Relaxed surfaces of MoMg3N4 (I-43m)

Miller indices refer to the conventional cell with roughly a = 8.6 Å. A slab's termination, or an adsorbate's site, needn't be the most stable one. Unless it was free, the lattice is the bulk crystal's, which may come from another functional.

A (100) slab (24 Mg, 8 Mo and 32 N atoms), relaxed in r2SCAN:
64
Lattice="8.6461 0 0 0 8.6461 0 0 0 21.2152" pbc="T T F"
N 7.699 0.947 7.27
N 3.051 1.037 7.281
Mg 5.435 1.033 7.304
N 1.037 3.051 7.281
Mg 3.183 3.183 7.305
Mg 7.613 3.211 7.304
Mg 1.033 5.435 7.304
Mg 5.463 5.463 7.305
N 7.609 5.595 7.281
Mg 3.211 7.613 7.304
N 5.595 7.609 7.281
N 0.947 7.699 7.27
N 5.41 3.236 7.373
N 3.236 5.41 7.373
Mo 1.134 1.134 7.579
Mo 7.512 7.512 7.579
Mo 5.451 3.195 9.251
Mo 3.195 5.451 9.251
N 1.083 1.083 9.459
Mg 3.278 1.106 9.549
Mg 7.529 1.117 9.549
N 5.375 1.25 9.507
Mg 1.106 3.278 9.549
N 7.396 3.271 9.507
N 3.357 3.357 9.499
N 5.289 5.289 9.499
N 1.25 5.375 9.507
Mg 7.541 5.368 9.549
N 3.271 7.396 9.507
Mg 1.117 7.529 9.549
Mg 5.368 7.541 9.549
N 7.563 7.563 9.459
Mg 1.117 1.117 11.666
Mg 5.368 1.106 11.666
N 3.271 1.25 11.708
N 1.25 3.271 11.708
Mg 7.541 3.278 11.666
N 5.289 3.357 11.716
N 3.357 5.289 11.716
Mg 1.106 5.368 11.666
N 7.396 5.375 11.708
N 5.375 7.396 11.708
Mg 3.278 7.541 11.666
Mg 7.529 7.529 11.666
N 7.563 1.083 11.756
N 1.083 7.563 11.756
Mo 3.195 3.195 11.964
Mo 5.451 5.451 11.964
Mo 7.512 1.134 13.636
Mo 1.134 7.512 13.636
N 3.236 3.236 13.842
N 5.41 5.41 13.842
N 0.947 0.947 13.945
Mg 3.211 1.033 13.911
N 5.595 1.037 13.934
N 7.609 3.051 13.934
Mg 1.033 3.211 13.911
Mg 5.463 3.183 13.911
Mg 7.613 5.435 13.911
Mg 3.183 5.463 13.911
N 1.037 5.595 13.934
N 3.051 7.609 13.934
Mg 5.435 7.613 13.911
N 7.699 7.699 13.945

A (100) slab with H added as an adsorbate (1 H, 24 Mg, 8 Mo and 32 N atoms, net moment 1 μB), relaxed in r2SCAN with the first 32 atoms held:
65
Lattice="8.6461 0 0 0 8.6461 0 0 0 21.2152" pbc="T T F"
N 7.699 0.947 6.02
N 3.051 1.037 6.031
N 1.037 3.051 6.031
N 7.609 5.595 6.031
N 5.595 7.609 6.031
N 0.947 7.699 6.02
Mg 5.435 1.033 6.054
Mg 3.183 3.183 6.055
N 5.41 3.236 6.123
Mg 7.613 3.211 6.054
Mg 1.033 5.435 6.054
N 3.236 5.41 6.123
Mg 5.463 5.463 6.055
Mg 3.211 7.613 6.054
Mo 1.134 1.134 6.329
Mo 7.512 7.512 6.329
Mo 5.451 3.195 8.001
Mo 3.195 5.451 8.001
N 1.083 1.083 8.209
N 3.357 3.357 8.249
N 5.289 5.289 8.249
N 7.563 7.563 8.209
Mg 3.278 1.106 8.299
Mg 7.529 1.117 8.299
N 5.375 1.25 8.257
Mg 1.106 3.278 8.299
N 7.396 3.271 8.257
N 1.25 5.375 8.257
Mg 7.541 5.368 8.299
N 3.271 7.396 8.257
Mg 1.117 7.529 8.299
Mg 5.368 7.541 8.299
Mg 1.142 1.143 10.404
Mg 5.36 1.066 10.404
N 5.324 3.317 10.441
Mg 7.579 3.317 10.378
N 3.317 5.324 10.441
Mg 1.066 5.36 10.404
Mg 7.49 7.491 10.395
Mg 3.317 7.579 10.378
N 3.264 1.22 10.469
N 1.22 3.264 10.469
N 7.424 5.392 10.468
N 5.392 7.424 10.468
N 7.569 1.076 10.555
N 1.076 7.569 10.555
Mo 3.258 3.258 10.696
Mo 5.369 5.37 10.717
Mo 7.513 1.255 12.403
Mo 1.255 7.514 12.403
Mg 3.293 1.067 12.608
N 3.228 3.227 12.605
Mg 1.067 3.293 12.608
N 5.372 5.372 12.587
Mg 7.601 5.415 12.6
Mg 5.414 7.601 12.601
N 5.613 1.051 12.724
N 7.612 3.102 12.696
Mg 5.429 3.195 12.685
Mg 3.194 5.429 12.684
N 1.051 5.614 12.724
N 3.102 7.612 12.696
N 0.843 0.843 12.763
N 7.589 7.59 12.871
H 7.692 7.693 13.885

A (100) slab (24 Mg, 8 Mo and 32 N atoms), relaxed in HSE06+D4 with the first 32 atoms held:
64
Lattice="8.6461 0 0 0 8.6461 0 0 0 21.2152" pbc="T T F"
N 7.699 0.947 6.02
N 3.051 1.037 6.031
N 1.037 3.051 6.031
N 7.609 5.595 6.031
N 5.595 7.609 6.031
N 0.947 7.699 6.02
Mg 5.435 1.033 6.054
Mg 3.183 3.183 6.055
N 5.41 3.236 6.123
Mg 7.613 3.211 6.054
Mg 1.033 5.435 6.054
N 3.236 5.41 6.123
Mg 5.463 5.463 6.055
Mg 3.211 7.613 6.054
Mo 1.134 1.134 6.329
Mo 7.512 7.512 6.329
Mo 5.451 3.195 8.001
Mo 3.195 5.451 8.001
N 1.083 1.083 8.209
N 3.357 3.357 8.249
N 5.289 5.289 8.249
N 7.563 7.563 8.209
Mg 3.278 1.106 8.299
Mg 7.529 1.117 8.299
N 5.375 1.25 8.257
Mg 1.106 3.278 8.299
N 7.396 3.271 8.257
N 1.25 5.375 8.257
Mg 7.541 5.368 8.299
N 3.271 7.396 8.257
Mg 1.117 7.529 8.299
Mg 5.368 7.541 8.299
Mg 1.119 1.119 10.376
Mg 5.366 1.116 10.381
N 3.274 1.267 10.423
N 1.267 3.274 10.423
Mg 7.53 3.28 10.381
N 5.284 3.362 10.413
N 3.362 5.284 10.413
Mg 1.116 5.366 10.381
N 7.379 5.372 10.423
N 5.372 7.379 10.423
Mg 3.28 7.53 10.381
Mg 7.527 7.527 10.376
N 7.563 1.083 10.464
N 1.083 7.563 10.464
Mo 3.19 3.19 10.663
Mo 5.456 5.456 10.663
Mo 7.514 1.132 12.318
Mo 1.132 7.514 12.318
N 3.241 3.241 12.516
N 5.405 5.405 12.516
N 0.939 0.939 12.626
Mg 3.192 1.03 12.588
N 5.616 1.031 12.617
N 7.615 3.03 12.617
Mg 1.03 3.192 12.588
Mg 5.47 3.176 12.577
Mg 3.176 5.47 12.577
Mg 7.616 5.454 12.588
N 1.031 5.616 12.617
N 3.03 7.615 12.617
Mg 5.454 7.616 12.588
N 7.707 7.707 12.626

A (100) slab with H added as an adsorbate (1 H, 24 Mg, 8 Mo and 32 N atoms, net moment 1 μB), relaxed in HSE06+D4 with the first 32 atoms held:
65
Lattice="8.6461 0 0 0 8.6461 0 0 0 21.2152" pbc="T T F"
N 7.699 0.947 6.02
N 3.051 1.037 6.031
N 1.037 3.051 6.031
N 7.609 5.595 6.031
N 5.595 7.609 6.031
N 0.947 7.699 6.02
Mg 5.435 1.033 6.054
Mg 3.183 3.183 6.055
N 5.41 3.236 6.123
Mg 7.613 3.211 6.054
Mg 1.033 5.435 6.054
N 3.236 5.41 6.123
Mg 5.463 5.463 6.055
Mg 3.211 7.613 6.054
Mo 1.134 1.134 6.329
Mo 7.512 7.512 6.329
Mo 5.451 3.195 8.001
Mo 3.195 5.451 8.001
N 1.083 1.083 8.209
N 3.357 3.357 8.249
N 5.289 5.289 8.249
N 7.563 7.563 8.209
Mg 3.278 1.106 8.299
Mg 7.529 1.117 8.299
N 5.375 1.25 8.257
Mg 1.106 3.278 8.299
N 7.396 3.271 8.257
N 1.25 5.375 8.257
Mg 7.541 5.368 8.299
N 3.271 7.396 8.257
Mg 1.117 7.529 8.299
Mg 5.368 7.541 8.299
Mg 7.587 3.324 10.347
Mg 3.324 7.587 10.347
Mg 5.355 1.062 10.371
Mg 1.152 1.152 10.369
N 3.267 1.229 10.432
N 1.229 3.267 10.432
N 5.322 3.325 10.389
N 3.325 5.322 10.389
Mg 1.062 5.355 10.371
N 7.408 5.39 10.431
N 5.39 7.409 10.431
Mg 7.482 7.482 10.365
N 7.571 1.074 10.513
N 1.073 7.571 10.513
Mo 3.268 3.267 10.645
Mo 5.359 5.36 10.665
Mo 7.516 1.25 12.334
Mo 1.25 7.516 12.334
Mg 3.295 1.066 12.533
N 3.231 3.231 12.528
Mg 1.066 3.295 12.533
N 5.365 5.365 12.51
Mg 7.603 5.424 12.528
Mg 5.423 7.604 12.528
N 7.617 3.082 12.628
Mg 5.438 3.186 12.607
Mg 3.186 5.438 12.607
N 3.081 7.617 12.628
N 0.826 0.826 12.693
N 5.629 1.048 12.656
N 1.048 5.629 12.656
N 7.591 7.592 12.793
H 7.694 7.694 13.803
